Relaxed crystal structures

ScCu2 (P6/mmm), relaxed in r2SCAN:
{"group": "P6/mmm", "cell": {"a": 4.157, "c": 3.101}, "sites": [["Sc", "1a", 0, 0, 0], ["Cu", "2d", "1/3", "2/3", 0.5]]}

HfCu2 (Imma), relaxed in r2SCAN:
{"group": "Imma", "cell": {"a": 4.215, "b": 5.761, "c": 7.315}, "sites": [["Hf", "4e", 0, 0.25, 0.5162], ["Cu", "8h", 0, 0.0195, 0.1663]]}
